Relaxed structures from a DFT study of an O vacancy in a stack of monoclinic HfO2(010) between Mo(110) electrodes with 5.6 more O per nm²

They can include metastable forms and reference structures, such as a clean host or a free molecule. Learned potentials proposed many of the starting structures, and made any amorphous part.

A periodic cell (Hf56Mo75O123), relaxed in r2SCAN:
254
Lattice="10.59 0 0 -1.6816 10.0883 0 -0.1836 -0.7258 30.254" pbc="T T T"
Mo 4.975 2.485 0.048
Mo 7.86 5.641 0.008
Mo 7.559 0.493 0.104
Mo 7.631 3.086 0.089
Mo -0.211 3.832 0.124
Mo -0.066 6.457 0.072
Mo 8.115 8.347 0.063
Mo 0.194 9.112 0.113
Mo 6.174 1.386 2.148
Mo 3.749 3.437 2.136
Mo 3.99 6.122 2.123
Mo 4.222 8.788 2.116
Mo 0.769 0.043 2.16
Mo 3.478 0.721 2.168
Mo 8.957 2.092 2.24
Mo 1.021 2.715 2.174
Mo 6.445 4.106 2.242
Mo 9.131 4.776 2.244
Mo 1.293 5.447 2.219
Mo 6.66 6.784 2.212
Mo -1.182 7.42 2.223
Mo 1.525 8.101 2.207
Mo 6.985 9.493 2.15
Mo 7.413 0.408 4.384
Mo 10.112 1.07 4.397
Mo 2.251 1.75 4.382
Mo 4.946 2.419 4.37
Mo 7.663 3.1 4.387
Mo -0.2 3.768 4.431
Mo 2.513 4.459 4.385
Mo 5.191 5.107 4.402
Mo 7.925 5.78 4.432
Mo 0.048 6.447 4.437
Mo 2.773 7.141 4.402
Mo 5.477 7.798 4.389
Mo 8.195 8.475 4.428
Mo 0.304 9.135 4.417
Mo 3.026 9.811 4.366
Mo 6.205 1.386 6.517
Mo 1.065 2.77 6.544
Mo 3.5 0.749 6.588
Mo 8.919 2.066 6.609
Mo 3.731 3.442 6.643
Mo 6.407 4.093 6.564
Mo 9.171 4.776 6.628
Mo 6.678 6.78 6.62
Mo 1.527 8.139 6.626
Mo 4.251 8.817 6.612
Mo 6.961 9.448 6.625
Mo 0.774 0.037 6.65
Mo 1.275 5.465 6.665
Mo 3.97 6.133 6.66
Mo -1.196 7.429 6.687
Mo 3.065 9.843 8.646
Mo 10.206 1.296 8.676
Mo 5.029 2.37 8.719
Mo 7.587 2.949 8.693
Mo 7.864 5.634 8.739
Mo 0.26 9.195 8.734
Mo 7.408 0.394 8.835
Mo 2.25 1.732 8.789
Mo 2.418 4.31 8.825
Mo 5.28 5.109 8.838
Mo -0.196 3.904 8.862
Mo 0.081 6.545 8.945
Mo 2.703 7.236 8.887
Mo 5.461 7.777 8.853
Mo 8.003 8.434 8.912
O 9.326 0.093 9.986
O 3.558 5.453 10.066
O 9.424 5.421 10.216
O -0.922 8.136 10.228
O -0.244 2.531 10.543
O 2.395 2.907 10.544
O 4.072 7.917 10.533
O 2.139 0.255 10.627
O 6.53 5.269 10.611
O 6.812 7.859 10.603
O 5.002 2.784 10.693
O 7.761 2.946 10.689
O 1.376 7.108 10.655
O 7.014 0.37 10.934
Hf 8.802 1.416 11.541
Hf 3.65 1.479 11.512
Hf 8.062 6.423 11.532
Hf 2.933 6.445 11.749
Hf 0.306 8.674 11.896
Hf 0.971 3.43 11.97
Hf 6.332 3.631 11.987
Hf 5.475 8.752 11.986
O 2.08 9.71 12.487
O 2.612 4.684 12.634
O 8.879 -0.3 12.691
O 7.964 4.806 12.751
O -1.168 7.352 12.877
O -0.407 2.241 13.056
O 2.256 2.191 13.052
O 4.891 2.289 13.121
O 4.129 7.391 13.091
O 7.551 2.294 13.155
O 6.773 7.33 13.172
O 1.499 7.351 13.176
O 0.071 4.75 13.315
O 5.298 4.819 13.346
O -0.63 9.749 13.405
O 6.291 -0.295 13.56
Hf 3.677 3.696 14.126
Hf 8.977 3.688 14.12
Hf 8.18 8.694 14.074
Hf 2.874 8.775 14.163
Hf 0.158 6.435 14.534
Hf 0.977 1.354 14.579
Hf 6.269 1.442 14.602
Hf 5.485 6.471 14.584
O 9.853 0.324 15.232
O 4.5 0.4 15.242
O 3.707 5.418 15.237
O 9.039 5.399 15.237
O 2.397 2.792 15.578
O 7.71 2.82 15.632
O -1.07 7.836 15.639
O -0.235 2.795 15.672
O 5.041 2.849 15.715
O 1.599 7.865 15.651
O 4.285 7.857 15.698
O 1.076 5.399 16.009
O 6.379 5.414 16.04
O 1.886 0.362 16.088
O 7.186 0.381 16.101
Hf 3.623 1.443 16.747
Hf 8.938 1.417 16.713
Hf 2.812 6.466 16.722
Hf 8.108 6.481 16.693
Hf 1.044 3.676 17.141
Hf 6.357 3.688 17.171
Hf 0.225 8.704 17.155
Hf 5.516 8.731 17.174
O 3.642 -0.313 17.828
O 8.951 -0.322 17.81
O 2.787 4.723 17.809
O 8.079 4.733 17.826
O -0.372 2.289 18.192
O 4.921 2.289 18.218
O -1.201 7.346 18.181
O 4.078 7.337 18.211
O 2.266 2.298 18.271
O 7.573 2.281 18.277
O 1.44 7.325 18.286
O 6.738 7.331 18.25
O 0.147 4.734 18.634
O 1.011 -0.322 18.668
O 6.3 -0.331 18.69
O 5.433 4.74 18.651
Hf 3.699 3.695 19.317
Hf 8.995 3.688 19.299
Hf 2.858 8.726 19.32
Hf 8.168 8.725 19.303
Hf 0.991 1.415 19.746
Hf 5.443 6.479 19.741
Hf 6.292 1.425 19.754
Hf 0.155 6.46 19.75
O 4.546 0.372 20.424
O 9.841 0.375 20.403
O 3.7 5.429 20.407
O 8.997 5.429 20.395
O 2.425 2.807 20.793
O 7.715 2.82 20.778
O 1.58 7.865 20.796
O 6.871 7.87 20.773
O -0.225 2.816 20.86
O 5.066 2.818 20.866
O -1.064 7.857 20.867
O 4.225 7.853 20.894
O 1.065 5.414 21.241
O 6.349 5.43 21.233
O 1.898 0.38 21.262
O 7.198 0.381 21.256
Hf 3.642 1.42 21.907
Hf 8.941 1.436 21.899
Hf 2.797 6.478 21.92
Hf 8.088 6.484 21.891
Hf 1.066 3.661 22.333
Hf 6.353 3.691 22.32
Hf 0.225 8.721 22.341
Hf 5.504 8.73 22.349
O 3.637 -0.302 23.043
O 8.938 -0.297 23.017
O 2.804 4.73 22.997
O 8.096 4.743 22.966
O -0.353 2.276 23.378
O 4.923 2.289 23.373
O 7.575 2.299 23.42
O 1.432 7.334 23.433
O 4.067 7.349 23.432
O 6.721 7.339 23.434
O -1.214 7.353 23.384
O 2.284 2.288 23.482
O 6.263 -0.303 23.827
O 0.161 4.731 23.808
O 5.444 4.731 23.827
O 1.03 -0.311 23.863
Hf 3.699 3.682 24.482
Hf 9.001 3.699 24.453
Hf 2.87 8.767 24.534
Hf 8.184 8.756 24.473
Hf 6.272 1.452 24.909
Hf 0.165 6.441 24.907
Hf 5.455 6.455 24.935
Hf 1.031 1.401 24.991
O 3.73 5.366 25.633
O 9.007 5.431 25.569
O 9.952 0.323 25.691
O 4.609 0.366 25.735
O 7.681 2.877 25.89
O 1.599 7.806 25.922
O 6.931 7.872 25.911
O -0.267 2.817 25.986
O 5.079 2.828 26.012
O 2.379 2.88 25.999
O -1.02 7.856 26.088
O 4.254 7.778 26.185
O 7.296 0.343 26.266
O 1.031 5.412 26.435
O 6.399 5.48 26.418
O 2.087 0.366 26.478
Hf 8.88 1.522 27.038
Hf 2.786 6.37 27.124
Hf 8.159 6.507 27.123
Hf 3.684 1.671 27.154
Hf 0.302 8.654 27.432
Hf 5.685 8.763 27.375
Hf 6.418 3.744 27.513
Hf 0.877 3.616 27.58
O 8.081 4.836 28.228
O 7.391 2.19 28.322
O 8.705 -0.089 28.389
O 1.973 7.802 28.45
O -0.458 2.237 28.491
O 2.167 2.347 28.52
O 4.724 3.062 28.504
O 2.144 4.944 28.538
O 6.804 7.387 28.487
O -0.885 7.207 28.65
O 3.943 0.481 28.84
O 4.215 6.067 28.831
O 1.102 -0.273 28.93
O 4.497 8.794 29.033
Mo 9.923 0.381 30.075
Mo 2.12 1.008 30.209
Mo 2.18 3.666 30.235
Mo 5.014 4.463 30.17
Mo 2.483 6.345 30.169
Mo 5.39 7.072 30.177
Mo 2.665 8.998 30.19

A periodic cell (Hf56Mo75O123), relaxed in HSE06:
254
Lattice="10.59 0 0 -1.6816 10.0883 0 -0.1836 -0.7258 30.254" pbc="T T T"
Mo 7.857 5.651 0.031
Mo 7.587 0.497 0.117
Mo 4.97 2.493 0.078
Mo 7.634 3.085 0.107
Mo -0.181 3.831 0.15
Mo -0.063 6.476 0.1
Mo 8.104 8.326 0.082
Mo 0.179 9.127 0.143
Mo 3.753 3.438 2.141
Mo 3.999 6.117 2.131
Mo 4.219 8.789 2.12
Mo 0.775 0.044 2.166
Mo 3.479 0.719 2.177
Mo 6.174 1.385 2.152
Mo 8.96 2.089 2.248
Mo 1.018 2.711 2.191
Mo 9.136 4.774 2.244
Mo 1.298 5.452 2.232
Mo 6.659 6.78 2.23
Mo -1.175 7.412 2.227
Mo 1.526 8.097 2.217
Mo 6.99 9.493 2.15
Mo 6.457 4.1 2.253
Mo 7.413 0.408 4.388
Mo 10.105 1.07 4.394
Mo 2.252 1.751 4.387
Mo 4.95 2.418 4.368
Mo 7.665 3.104 4.379
Mo -0.198 3.761 4.429
Mo 2.516 4.463 4.383
Mo 5.192 5.101 4.402
Mo 7.933 5.776 4.428
Mo 0.048 6.443 4.431
Mo 2.78 7.147 4.401
Mo 5.483 7.793 4.384
Mo 8.201 8.475 4.431
Mo 0.304 9.13 4.417
Mo 3.029 9.809 4.358
Mo 6.211 1.384 6.5
Mo 1.07 2.762 6.532
Mo 3.511 0.747 6.581
Mo 8.921 2.067 6.601
Mo 3.738 3.436 6.635
Mo 6.412 4.091 6.554
Mo 9.179 4.778 6.618
Mo 1.287 5.455 6.641
Mo 6.678 6.778 6.603
Mo 1.531 8.138 6.614
Mo 4.248 8.823 6.609
Mo 6.962 9.446 6.615
Mo 0.777 0.037 6.651
Mo 3.98 6.127 6.652
Mo -1.191 7.427 6.669
Mo 3.079 9.842 8.617
Mo 10.182 1.305 8.653
Mo 5.041 2.369 8.698
Mo 7.586 2.945 8.676
Mo 7.867 5.63 8.711
Mo 0.269 9.197 8.697
Mo 7.422 0.406 8.81
Mo 2.258 1.74 8.762
Mo -0.201 3.904 8.826
Mo 2.435 4.304 8.79
Mo 5.285 5.103 8.816
Mo 5.48 7.769 8.832
Mo 0.089 6.558 8.922
Mo 2.701 7.228 8.862
Mo 7.994 8.431 8.886
O 9.317 0.08 9.945
O 3.56 5.464 10.021
O 9.427 5.429 10.165
O -0.899 8.135 10.159
O -0.25 2.529 10.509
O 2.387 2.91 10.515
O 4.068 7.923 10.484
O 2.149 0.253 10.587
O 6.537 5.268 10.569
O 1.379 7.104 10.619
O 6.808 7.856 10.571
O 4.997 2.781 10.666
O 7.752 2.948 10.667
O 7.023 0.369 10.9
Hf 8.795 1.418 11.502
Hf 3.637 1.484 11.479
Hf 8.056 6.413 11.5
Hf 2.933 6.446 11.713
Hf 0.964 3.435 11.937
Hf 0.307 8.678 11.861
Hf 6.327 3.629 11.959
Hf 5.477 8.757 11.954
O 2.062 9.717 12.47
O 2.609 4.688 12.606
O 8.87 -0.296 12.666
O 7.958 4.806 12.723
O -1.172 7.362 12.836
O 2.245 2.203 13.026
O -0.413 2.251 13.029
O 4.883 2.296 13.099
O 7.544 2.302 13.134
O 6.769 7.336 13.144
O 1.494 7.358 13.147
O 4.126 7.394 13.059
O 0.063 4.749 13.293
O 5.294 4.818 13.323
O -0.643 9.752 13.371
O 6.276 -0.293 13.528
Hf 8.181 8.699 14.044
Hf 3.673 3.7 14.105
Hf 8.973 3.688 14.1
Hf 2.872 8.777 14.139
Hf 0.158 6.43 14.513
Hf 0.973 1.353 14.556
Hf 6.264 1.438 14.582
Hf 5.481 6.468 14.562
O 9.859 0.321 15.216
O 4.509 0.394 15.234
O 3.711 5.418 15.222
O 9.042 5.398 15.221
O 2.397 2.785 15.563
O 7.709 2.812 15.617
O -1.069 7.828 15.618
O 1.599 7.856 15.633
O -0.237 2.786 15.657
O 5.041 2.839 15.701
O 4.284 7.85 15.682
O 1.081 5.397 15.991
O 6.382 5.416 16.023
O 1.893 0.359 16.064
O 7.193 0.376 16.079
Hf 3.619 1.44 16.734
Hf 8.935 1.411 16.7
Hf 2.808 6.462 16.711
Hf 8.107 6.477 16.679
Hf 1.042 3.677 17.131
Hf 0.224 8.707 17.142
Hf 6.355 3.69 17.16
Hf 5.513 8.732 17.164
O 3.629 -0.312 17.825
O 8.938 -0.32 17.81
O 2.777 4.724 17.806
O 8.07 4.735 17.821
O -0.378 2.296 18.185
O 4.915 2.296 18.211
O 4.073 7.344 18.204
O 6.732 7.338 18.247
O -1.206 7.352 18.171
O 2.261 2.304 18.263
O 7.567 2.29 18.27
O 1.435 7.332 18.279
O 0.137 4.734 18.625
O 5.423 4.741 18.641
O 0.998 -0.321 18.656
O 6.286 -0.328 18.679
Hf 3.697 3.696 19.314
Hf 8.992 3.689 19.296
Hf 2.855 8.728 19.317
Hf 8.165 8.726 19.3
Hf 0.987 1.411 19.745
Hf 0.152 6.455 19.749
Hf 5.44 6.474 19.741
Hf 6.288 1.421 19.752
O 4.551 0.369 20.429
O 9.847 0.371 20.41
O 3.706 5.425 20.414
O 9.003 5.424 20.402
O 2.423 2.798 20.793
O 7.716 2.81 20.78
O 1.579 7.855 20.799
O 6.872 7.86 20.776
O -0.226 2.805 20.865
O 5.065 2.808 20.869
O -1.065 7.846 20.871
O 4.225 7.844 20.897
O 1.069 5.41 21.24
O 6.358 5.425 21.232
O 1.903 0.374 21.259
O 7.203 0.377 21.256
Hf 3.637 1.415 21.913
Hf 8.937 1.431 21.906
Hf 2.793 6.472 21.926
Hf 8.085 6.478 21.899
Hf 1.062 3.662 22.342
Hf 6.352 3.69 22.326
Hf 0.223 8.72 22.35
Hf 5.502 8.731 22.355
O 8.929 -0.299 23.03
O 2.792 4.728 23.01
O 8.086 4.742 22.985
O 3.628 -0.304 23.056
O -0.36 2.283 23.393
O 4.918 2.291 23.385
O 7.57 2.303 23.429
O 1.427 7.339 23.448
O 6.716 7.343 23.445
O -1.218 7.358 23.399
O 4.062 7.354 23.443
O 2.278 2.291 23.489
O 6.254 -0.305 23.838
O 0.152 4.73 23.82
O 5.433 4.73 23.831
O 1.021 -0.311 23.875
Hf 3.697 3.678 24.493
Hf 8.999 3.697 24.471
Hf 2.866 8.766 24.549
Hf 8.181 8.758 24.489
Hf 6.268 1.446 24.927
Hf 0.162 6.435 24.93
Hf 5.451 6.448 24.946
Hf 1.031 1.394 25.014
O 3.736 5.36 25.649
O 9.014 5.425 25.597
O 9.956 0.319 25.71
O 4.614 0.361 25.757
O 7.681 2.864 25.907
O 1.602 7.793 25.946
O 6.929 7.869 25.931
O -0.268 2.806 26.022
O 5.075 2.819 26.033
O 2.385 2.859 26.01
O -1.018 7.844 26.124
O 4.257 7.765 26.205
O 7.295 0.34 26.289
O 6.406 5.473 26.427
O 2.094 0.352 26.503
O 1.033 5.405 26.462
Hf 8.875 1.513 27.066
Hf 2.789 6.355 27.146
Hf 8.146 6.502 27.144
Hf 3.677 1.67 27.178
Hf 5.678 8.759 27.402
Hf 6.412 3.742 27.541
Hf 0.31 8.642 27.469
Hf 0.862 3.619 27.624
O 7.407 2.21 28.35
O 8.056 4.846 28.263
O 8.687 -0.093 28.419
O -0.454 2.197 28.539
O 2.164 2.35 28.542
O 4.727 3.05 28.534
O 6.798 7.39 28.51
O 2.002 7.787 28.475
O 2.16 4.933 28.56
O -0.885 7.219 28.704
O 3.915 0.488 28.898
O 4.22 6.053 28.881
O 1.12 -0.274 28.962
O 4.508 8.787 29.078
Mo 9.925 0.398 30.079
Mo 2.143 1.012 30.215
Mo 2.161 3.661 30.246
Mo 5.016 4.478 30.196
Mo 2.476 6.352 30.174
Mo 5.403 7.069 30.198
Mo 2.664 8.994 30.213
